Relaxed structures from a DFT study of C on Si's site at the 90° Shockley partial in Si (Fd-3m)

They can include metastable forms and reference structures, such as a clean host or a free molecule. Learned potentials proposed many of the starting structures, and made any amorphous part.

Carriers that the clean core traps (Si576, charge +2), relaxed in r2SCAN:
576
Lattice="18.8433 -18.9121 -0.0004 21.0148 18.9121 -0.0003 0 0 15.3992" pbc="T T T"
Si 23.079 -12.992 0.047
Si 18.667 -12.201 0.043
Si 25.254 -12.159 0.036
Si 11.928 -9.847 0.035
Si 14.166 -9.047 0.001
Si 9.707 -5.788 0.05
Si 30.717 5.8 0.048
Si 26.258 9.061 0.002
Si 21.789 9.851 -0.002
Si 28.496 9.86 0.035
Si 15.169 12.169 0.036
Si 21.756 12.214 0.044
Si 17.344 13.002 0.047
Si 21.003 -16.152 0.108
Si 16.554 -15.347 0.098
Si 16.45 -12.985 0.051
Si 7.477 -6.654 0.055
Si 9.696 -3.373 0.07
Si 31.777 -2.884 0.129
Si 5.069 -2.75 0.114
Si 35.354 2.761 0.112
Si 8.647 2.893 0.13
Si 30.728 3.385 0.068
Si 4.341 3.566 0.106
Si 32.947 6.667 0.054
Si 23.973 12.998 0.053
Si 17.239 15.357 0.107
Si 23.87 15.36 0.099
Si 19.42 16.163 0.109
Si 37.942 -0.391 0.2
Si 2.48 0.402 0.201
Si 4.737 -0.394 0.266
Si 35.686 0.405 0.267
Si 31.336 -0.606 0.536
Si 9.088 0.616 0.535
Si 29.064 -0.614 1.42
Si 11.359 0.624 1.421
Si 15.745 -0.397 1.685
Si 22.418 -0.382 1.745
Si 18.006 0.394 1.745
Si 24.68 0.409 1.683
Si 26.371 -5.922 1.838
Si 26.433 -3.582 1.798
Si 13.149 -3.474 1.822
Si 19.902 -3.537 1.821
Si 28.648 -2.896 1.78
Si 15.448 -2.743 1.815
Si 22.137 -2.733 1.809
Si 18.288 2.745 1.809
Si 24.977 2.755 1.813
Si 11.776 2.906 1.78
Si 20.523 3.55 1.82
Si 27.277 3.488 1.82
Si 13.99 3.593 1.796
Si 14.054 5.933 1.839
Si 15.291 -9.835 1.931
Si 21.944 -9.841 1.917
Si 28.519 -9.799 1.861
Si 17.522 -9.054 1.918
Si 24.142 -9.037 1.905
Si 30.738 -6.787 1.856
Si 17.558 -6.688 1.874
Si 24.164 -6.691 1.862
Si 13.084 -5.855 1.879
Si 19.79 -5.899 1.863
Si 20.635 5.912 1.864
Si 27.34 5.867 1.878
Si 16.26 6.702 1.86
Si 22.867 6.702 1.872
Si 9.685 6.797 1.857
Si 16.283 9.048 1.905
Si 22.902 9.067 1.919
Si 11.904 9.809 1.861
Si 25.133 9.849 1.931
Si 18.48 9.853 1.917
Si 17.689 -16.14 2.031
Si 19.892 -15.35 2.025
Si 13.087 -13.013 1.985
Si 19.78 -12.991 1.974
Si 15.314 -12.207 1.97
Si 21.981 -12.199 1.965
Si 10.814 -9.024 1.961
Si 10.827 -6.62 1.962
Si 32.918 -5.981 1.966
Si 6.321 -5.886 1.986
Si 32.855 -3.648 2.041
Si 6.246 -3.514 2.025
Si 34.986 -2.756 2.041
Si 8.467 -2.651 2.032
Si 31.956 2.661 2.03
Si 5.437 2.766 2.042
Si 34.178 3.526 2.023
Si 7.568 3.658 2.042
Si 7.505 5.99 1.968
Si 29.597 6.633 1.961
Si 29.61 9.036 1.961
Si 18.442 12.211 1.966
Si 25.109 12.221 1.972
Si 20.642 13.003 1.975
Si 20.532 15.362 2.026
Si 22.733 16.152 2.032
Si 1.408 -0.399 2.119
Si 39.015 0.411 2.119
Si 34.619 -0.408 2.215
Si 5.805 0.419 2.214
Si 8.085 -0.315 2.395
Si 32.338 0.325 2.396
Si 12.373 -0.308 3.415
Si 28.051 0.319 3.415
Si 25.756 -0.391 3.584
Si 14.667 0.403 3.585
Si 29.65 -3.745 3.732
Si 16.552 -3.537 3.746
Si 23.205 -3.525 3.738
Si 18.813 -2.751 3.742
Si 25.426 -2.736 3.714
Si 12.025 -2.649 3.739
Si 19.085 -0.398 3.676
Si 21.34 0.41 3.676
Si 14.998 2.747 3.714
Si 28.399 2.66 3.738
Si 21.613 2.763 3.741
Si 17.219 3.537 3.736
Si 23.874 3.551 3.744
Si 10.773 3.755 3.73
Si 18.635 -9.838 3.848
Si 25.224 -9.824 3.835
Si 20.85 -9.047 3.836
Si 27.422 -9.048 3.787
Si 14.197 -6.666 3.808
Si 20.884 -6.686 3.793
Si 27.425 -6.728 3.768
Si 29.645 -6.05 3.768
Si 16.45 -5.902 3.793
Si 23.098 -5.884 3.781
Si 17.327 5.896 3.782
Si 23.974 5.915 3.793
Si 10.778 6.059 3.771
Si 12.998 6.737 3.767
Si 19.541 6.698 3.792
Si 26.228 6.68 3.807
Si 13.001 9.058 3.789
Si 19.574 9.06 3.837
Si 15.2 9.834 3.834
Si 21.789 9.851 3.848
Si 16.552 -15.347 3.947
Si 16.45 -12.985 3.901
Si 23.079 -12.992 3.897
Si 18.667 -12.201 3.893
Si 25.254 -12.159 3.886
Si 11.928 -9.847 3.885
Si 14.166 -9.047 3.851
Si 7.477 -6.654 3.905
Si 9.707 -5.788 3.899
Si 9.696 -3.373 3.92
Si 30.728 3.385 3.918
Si 30.717 5.8 3.898
Si 32.947 6.667 3.904
Si 26.258 9.06 3.851
Si 28.496 9.86 3.885
Si 15.168 12.169 3.886
Si 21.756 12.214 3.894
Si 17.344 13.002 3.896
Si 23.973 12.998 3.903
Si 23.87 15.36 3.949
Si 21.004 -16.151 3.958
Si 31.777 -2.884 3.979
Si 5.07 -2.75 3.964
Si 35.353 2.76 3.962
Si 8.646 2.893 3.98
Si 4.342 3.566 3.956
Si 17.238 15.358 3.956
Si 19.419 16.163 3.959
Si 4.737 -0.394 4.116
Si 37.942 -0.39 4.05
Si 2.48 0.402 4.051
Si 35.686 0.405 4.117
Si 31.335 -0.606 4.385
Si 9.088 0.616 4.385
Si 29.063 -0.614 5.27
Si 11.359 0.624 5.271
Si 15.744 -0.397 5.534
Si 24.68 0.409 5.533
Si 26.433 -3.583 5.648
Si 28.648 -2.896 5.63
Si 22.418 -0.382 5.595
Si 18.006 0.394 5.595
Si 11.776 2.906 5.63
Si 13.99 3.593 5.646
Si 28.519 -9.799 5.711
Si 30.738 -6.787 5.706
Si 17.558 -6.688 5.723
Si 24.164 -6.691 5.712
Si 13.084 -5.855 5.729
Si 19.79 -5.899 5.713
Si 26.37 -5.922 5.687
Si 13.149 -3.475 5.672
Si 19.902 -3.537 5.671
Si 15.448 -2.743 5.664
Si 22.137 -2.733 5.659
Si 18.288 2.745 5.658
Si 24.977 2.755 5.664
Si 20.523 3.55 5.668
Si 27.276 3.487 5.67
Si 14.054 5.933 5.689
Si 20.635 5.912 5.713
Si 27.34 5.867 5.728
Si 16.26 6.702 5.71
Si 22.867 6.702 5.722
Si 9.685 6.797 5.707
Si 11.905 9.808 5.711
Si 13.087 -13.014 5.834
Si 19.78 -12.991 5.824
Si 15.314 -12.207 5.82
Si 21.981 -12.199 5.815
Si 15.291 -9.835 5.781
Si 21.944 -9.842 5.767
Si 17.522 -9.054 5.767
Si 10.814 -9.024 5.811
Si 24.141 -9.037 5.754
Si 10.827 -6.62 5.812
Si 32.918 -5.98 5.816
Si 6.321 -5.886 5.836
Si 7.505 5.99 5.818
Si 29.597 6.633 5.811
Si 16.283 9.048 5.755
Si 29.61 9.036 5.811
Si 22.902 9.067 5.768
Si 25.133 9.849 5.78
Si 18.48 9.853 5.766
Si 18.442 12.211 5.815
Si 25.109 12.221 5.822
Si 20.642 13.003 5.825
Si 17.689 -16.14 5.88
Si 19.891 -15.35 5.874
Si 32.855 -3.648 5.891
Si 6.246 -3.514 5.875
Si 34.986 -2.756 5.891
Si 8.467 -2.651 5.882
Si 31.956 2.66 5.88
Si 5.437 2.766 5.892
Si 34.178 3.526 5.873
Si 7.568 3.658 5.892
Si 20.532 15.362 5.876
Si 22.733 16.152 5.882
Si 1.408 -0.399 5.969
Si 39.015 0.411 5.969
Si 34.618 -0.408 6.065
Si 5.805 0.419 6.064
Si 8.085 -0.315 6.245
Si 32.338 0.324 6.245
Si 12.374 -0.308 7.265
Si 28.051 0.319 7.264
Si 25.756 -0.392 7.433
Si 14.668 0.403 7.435
Si 19.084 -0.398 7.526
Si 21.339 0.41 7.525
Si 27.422 -9.048 7.637
Si 20.884 -6.686 7.643
Si 27.425 -6.728 7.618
Si 29.645 -6.051 7.618
Si 16.45 -5.902 7.643
Si 23.099 -5.884 7.631
Si 29.649 -3.745 7.581
Si 16.552 -3.538 7.596
Si 23.205 -3.525 7.588
Si 18.812 -2.751 7.591
Si 25.427 -2.736 7.564
Si 12.025 -2.649 7.589
Si 14.999 2.747 7.563
Si 28.4 2.66 7.587
Si 21.612 2.763 7.591
Si 17.221 3.537 7.586
Si 23.872 3.551 7.593
Si 10.773 3.755 7.58
Si 17.326 5.896 7.631
Si 23.975 5.914 7.643
Si 10.778 6.059 7.621
Si 12.998 6.737 7.617
Si 19.54 6.698 7.642
Si 13.001 9.058 7.639
Si 23.078 -12.992 7.746
Si 18.667 -12.201 7.743
Si 25.254 -12.159 7.736
Si 11.928 -9.847 7.735
Si 18.635 -9.838 7.698
Si 25.224 -9.824 7.685
Si 14.166 -9.047 7.701
Si 20.851 -9.047 7.686
Si 14.197 -6.666 7.658
Si 9.707 -5.788 7.749
Si 30.717 5.8 7.748
Si 26.228 6.68 7.657
Si 19.574 9.06 7.687
Si 26.258 9.061 7.701
Si 15.2 9.834 7.683
Si 21.789 9.851 7.698
Si 28.496 9.86 7.735
Si 15.169 12.169 7.736
Si 21.756 12.214 7.744
Si 17.344 13.002 7.746
Si 21.003 -16.152 7.808
Si 16.554 -15.347 7.797
Si 16.45 -12.985 7.751
Si 7.477 -6.654 7.755
Si 9.696 -3.373 7.77
Si 31.776 -2.884 7.828
Si 5.069 -2.75 7.813
Si 35.354 2.761 7.811
Si 8.647 2.893 7.83
Si 30.727 3.385 7.768
Si 4.341 3.566 7.806
Si 32.947 6.667 7.753
Si 23.973 12.998 7.752
Si 17.239 15.357 7.806
Si 23.87 15.36 7.799
Si 19.419 16.163 7.809
Si 37.942 -0.391 7.9
Si 2.48 0.402 7.9
Si 4.737 -0.394 7.965
Si 35.685 0.405 7.967
Si 31.335 -0.606 8.234
Si 9.088 0.616 8.234
Si 29.063 -0.615 9.12
Si 11.359 0.624 9.121
Si 15.744 -0.397 9.384
Si 22.418 -0.382 9.445
Si 18.006 0.394 9.445
Si 24.68 0.409 9.383
Si 26.37 -5.922 9.537
Si 26.433 -3.583 9.498
Si 13.149 -3.475 9.522
Si 19.902 -3.537 9.521
Si 28.648 -2.897 9.48
Si 15.448 -2.743 9.514
Si 22.137 -2.733 9.509
Si 18.288 2.745 9.509
Si 24.977 2.755 9.513
Si 11.776 2.906 9.479
Si 20.523 3.55 9.519
Si 27.276 3.487 9.519
Si 13.99 3.593 9.495
Si 14.054 5.932 9.538
Si 15.291 -9.835 9.63
Si 21.944 -9.842 9.616
Si 28.519 -9.799 9.561
Si 17.522 -9.054 9.617
Si 24.141 -9.037 9.604
Si 30.738 -6.787 9.556
Si 17.558 -6.688 9.573
Si 24.164 -6.691 9.562
Si 13.084 -5.855 9.578
Si 19.79 -5.899 9.562
Si 20.635 5.912 9.563
Si 27.34 5.867 9.578
Si 16.26 6.702 9.56
Si 22.866 6.702 9.572
Si 9.685 6.797 9.557
Si 16.283 9.048 9.604
Si 22.902 9.067 9.618
Si 11.905 9.808 9.56
Si 25.133 9.849 9.63
Si 18.48 9.853 9.616
Si 17.689 -16.14 9.73
Si 19.891 -15.35 9.724
Si 13.087 -13.014 9.684
Si 19.78 -12.991 9.674
Si 15.314 -12.208 9.67
Si 21.981 -12.199 9.664
Si 10.814 -9.024 9.661
Si 10.827 -6.621 9.662
Si 32.918 -5.981 9.665
Si 6.321 -5.887 9.685
Si 32.855 -3.648 9.741
Si 6.246 -3.514 9.725
Si 34.986 -2.756 9.74
Si 8.467 -2.651 9.731
Si 31.955 2.66 9.73
Si 5.437 2.766 9.741
Si 34.177 3.526 9.722
Si 7.568 3.658 9.742
Si 7.505 5.99 9.668
Si 29.597 6.632 9.661
Si 29.61 9.036 9.661
Si 18.442 12.211 9.665
Si 25.109 12.221 9.672
Si 20.642 13.003 9.675
Si 20.532 15.362 9.726
Si 22.733 16.152 9.732
Si 1.408 -0.399 9.819
Si 39.015 0.411 9.819
Si 34.618 -0.408 9.915
Si 5.805 0.419 9.914
Si 8.085 -0.315 10.095
Si 32.337 0.324 10.095
Si 12.374 -0.308 11.115
Si 28.051 0.319 11.114
Si 25.756 -0.392 11.284
Si 14.667 0.403 11.285
Si 29.651 -3.745 11.431
Si 16.552 -3.537 11.445
Si 23.204 -3.525 11.438
Si 18.813 -2.75 11.441
Si 25.425 -2.736 11.413
Si 12.025 -2.649 11.439
Si 19.085 -0.397 11.376
Si 21.34 0.41 11.375
Si 14.998 2.747 11.413
Si 28.399 2.66 11.437
Si 21.613 2.763 11.441
Si 17.22 3.537 11.436
Si 23.874 3.551 11.443
Si 10.773 3.754 11.429
Si 18.635 -9.838 11.547
Si 25.224 -9.824 11.535
Si 20.85 -9.047 11.536
Si 27.422 -9.048 11.487
Si 14.197 -6.666 11.508
Si 20.883 -6.686 11.493
Si 27.425 -6.728 11.467
Si 29.645 -6.05 11.468
Si 16.451 -5.901 11.493
Si 23.098 -5.884 11.481
Si 17.326 5.896 11.481
Si 23.974 5.915 11.493
Si 10.778 6.059 11.471
Si 12.998 6.737 11.467
Si 19.541 6.698 11.492
Si 26.228 6.679 11.507
Si 13.001 9.058 11.488
Si 19.574 9.06 11.537
Si 15.2 9.834 11.533
Si 21.789 9.851 11.548
Si 16.552 -15.347 11.647
Si 16.45 -12.986 11.601
Si 23.079 -12.992 11.596
Si 18.667 -12.201 11.592
Si 25.255 -12.159 11.586
Si 11.929 -9.846 11.584
Si 14.167 -9.047 11.551
Si 7.477 -6.654 11.605
Si 9.707 -5.788 11.599
Si 9.696 -3.373 11.62
Si 30.727 3.385 11.618
Si 30.717 5.8 11.598
Si 32.947 6.667 11.603
Si 26.258 9.06 11.551
Si 28.496 9.86 11.585
Si 15.169 12.169 11.586
Si 21.756 12.214 11.594
Si 17.344 13.002 11.596
Si 23.973 12.998 11.602
Si 23.87 15.36 11.649
Si 21.004 -16.151 11.657
Si 31.778 -2.884 11.678
Si 5.07 -2.75 11.663
Si 37.942 -0.39 11.75
Si 35.353 2.76 11.661
Si 8.646 2.893 11.68
Si 4.341 3.566 11.655
Si 17.238 15.358 11.656
Si 19.419 16.163 11.659
Si 4.737 -0.394 11.815
Si 2.481 0.402 11.75
Si 35.685 0.405 11.817
Si 31.335 -0.606 12.085
Si 9.088 0.616 12.085
Si 29.063 -0.614 12.969
Si 11.359 0.624 12.97
Si 15.744 -0.397 13.234
Si 24.68 0.409 13.233
Si 26.433 -3.583 13.347
Si 28.648 -2.896 13.329
Si 22.418 -0.382 13.295
Si 18.006 0.394 13.295
Si 11.776 2.906 13.329
Si 13.991 3.593 13.345
Si 28.519 -9.799 13.411
Si 30.738 -6.787 13.406
Si 17.558 -6.688 13.423
Si 24.164 -6.691 13.411
Si 13.084 -5.855 13.428
Si 19.79 -5.899 13.413
Si 26.371 -5.922 13.387
Si 13.149 -3.475 13.372
Si 19.902 -3.537 13.371
Si 15.448 -2.743 13.364
Si 22.137 -2.733 13.359
Si 18.288 2.745 13.358
Si 24.977 2.755 13.364
Si 20.523 3.55 13.368
Si 27.277 3.487 13.37
Si 14.054 5.933 13.388
Si 20.635 5.912 13.413
Si 27.34 5.867 13.428
Si 16.26 6.702 13.41
Si 22.867 6.702 13.422
Si 9.685 6.797 13.407
Si 11.905 9.808 13.41
Si 13.087 -13.013 13.534
Si 19.78 -12.991 13.524
Si 15.314 -12.207 13.52
Si 21.981 -12.199 13.514
Si 15.291 -9.835 13.48
Si 21.944 -9.841 13.466
Si 17.523 -9.053 13.467
Si 10.814 -9.024 13.51
Si 24.141 -9.037 13.454
Si 10.827 -6.62 13.512
Si 32.918 -5.98 13.515
Si 6.321 -5.887 13.535
Si 7.505 5.99 13.518
Si 29.597 6.632 13.511
Si 16.283 9.048 13.454
Si 29.61 9.036 13.511
Si 22.902 9.067 13.468
Si 25.133 9.849 13.48
Si 18.48 9.853 13.466
Si 18.442 12.211 13.515
Si 25.109 12.221 13.521
Si 20.642 13.003 13.524
Si 17.689 -16.14 13.58
Si 19.891 -15.35 13.574
Si 32.855 -3.648 13.591
Si 6.246 -3.514 13.575
Si 34.986 -2.756 13.591
Si 8.467 -2.651 13.581
Si 31.956 2.66 13.58
Si 5.437 2.766 13.591
Si 34.178 3.526 13.573
Si 7.568 3.658 13.592
Si 20.532 15.362 13.575
Si 22.733 16.152 13.582
Si 1.408 -0.399 13.669
Si 39.015 0.411 13.669
Si 34.618 -0.409 13.765
Si 5.805 0.419 13.764
Si 8.085 -0.315 13.945
Si 32.338 0.324 13.945
Si 12.374 -0.308 14.964
Si 28.051 0.319 14.964
Si 25.757 -0.392 15.133
Si 14.668 0.403 15.135
Si 19.085 -0.398 15.226
Si 21.34 0.41 15.225
Si 27.422 -9.048 15.337
Si 20.884 -6.686 15.342
Si 27.425 -6.728 15.317
Si 29.645 -6.05 15.318
Si 16.45 -5.902 15.343
Si 23.099 -5.884 15.331
Si 29.65 -3.745 15.281
Si 16.552 -3.538 15.295
Si 23.205 -3.525 15.288
Si 18.812 -2.751 15.291
Si 25.427 -2.736 15.263
Si 12.025 -2.649 15.289
Si 14.999 2.747 15.263
Si 28.4 2.66 15.287
Si 21.612 2.763 15.291
Si 17.221 3.537 15.286
Si 23.872 3.551 15.293
Si 10.773 3.755 15.279
Si 17.326 5.896 15.331
Si 23.975 5.915 15.343
Si 10.778 6.059 15.321
Si 12.998 6.737 15.317
Si 19.541 6.698 15.341
Si 13.001 9.058 15.338
Si 18.635 -9.838 15.397
Si 25.224 -9.824 15.385
Si 20.851 -9.047 15.386
Si 14.197 -6.666 15.358
Si 26.228 6.68 15.357
Si 19.574 9.06 15.387
Si 15.2 9.834 15.383
